Monoclinic Cs2Zn2AsP from first principles

Cs2Zn2AsP was derived from RbZnP (P63/mmc; itself a constructed crystal) by replacing Rb by Cs, then replacing 50% of the P by As in an ordered pattern.

HSE06: hybrid DFT (our DFT code), gave the structure
r2SCAN: meta-GGA DFT (our DFT code), relaxed for itself
DD-r2SCANH+SOC: dielectric-dependent hybrid DFT (our DFT code), at the HSE06 geometry
MACE-MPA-0: machine-learned potential, relaxed for itself

Computing times, on virtual CPUs of a shared AMD EPYC server
Method | k-points | One run
HSE06 (our DFT code) | 4×4×4 | 63 s on 4 CPUs
r2SCAN (our DFT code) | 6×6×6 | 1.7 min on 2 CPUs
rSCAN (VASP) | 6×6×6 | not given
r2SCAN-L (VASP) | 6×6×6 | not given
DD-r2SCANH+SOC (our DFT code) | 3×3×3 | 2.8 min on 8 CPUs
G0W0@r2SCAN (VASP) | 3×3×3 | not given
evGW0@r2SCAN (VASP) | 2×2×2 | not given
MACE-MPA-0 | n/a | under 1 s on 1 CPU
One run is the wall time to compute the 12-atom cell from scratch, at fixed geometry with those k-points, plus any analysis of its bands, orbitals and charges, which differs between methods. One run of DD-r2SCANH+SOC (our DFT code) leaves out the run for its permittivity. Semilocal runs correct the energies, forces and stresses of HSE06 (our DFT code) for a coarse k-mesh, and a single run's time leaves them out.

The formation energy's elemental references include orthorhombic P. DD-r2SCANH is a dielectric-dependent global hybrid on r2SCAN, whose share of exact exchange is 1/ε∞. By the cell's electronic permittivity in r2SCAN, 1/ε∞ is 12.7%. The HSE06 k-mesh is coarse, which can put its gap about 0.05 eV off.

Monoclinic, C2/m (No. 12), with a = 24.599 Å, b = 4.204 Å, c = 7.287 Å, β = 107.2°
As 4i (0.1254, 0, 0.459)
P 4i (0.3755, 0, 0.043)
Zn 4i (0.6252, 0, 0.283), 4i (0.1248, 0, 0.800)
Cs 2a (0, 0, 0), 2d (0, 1/2, 1/2), 4i (0.2507, 0, 0.248)

Property | Method and value
Band gap (eV) | HSE06 gives 1.17, r2SCAN gives 0.71, DD-r2SCANH+SOC gives 1.31
Formation energy (eV/atom) | HSE06 gives −0.486, r2SCAN gives −0.550, MACE-MPA-0 gives −0.424
Volume per atom (Å³) | HSE06 gives 29.99, r2SCAN gives 29.52, MACE-MPA-0 gives 30.80
Bulk modulus (GPa) | MACE-MPA-0 gives 31
Harmonic-mean hole mass (m_e) | r2SCAN gives 0.18
Shear modulus (GPa) | MACE-MPA-0 gives 21
Debye temperature from elasticity (K) | MACE-MPA-0 gives 227

The self-consistent evGW0@r2SCAN in the program VASP gives a band gap of 1.10 eV. Local-orbital LDA in the program CP2K disagrees on the band gap, giving 0.33 eV.

At 0 K, HSE06 finds no imaginary vibration at the zone centre.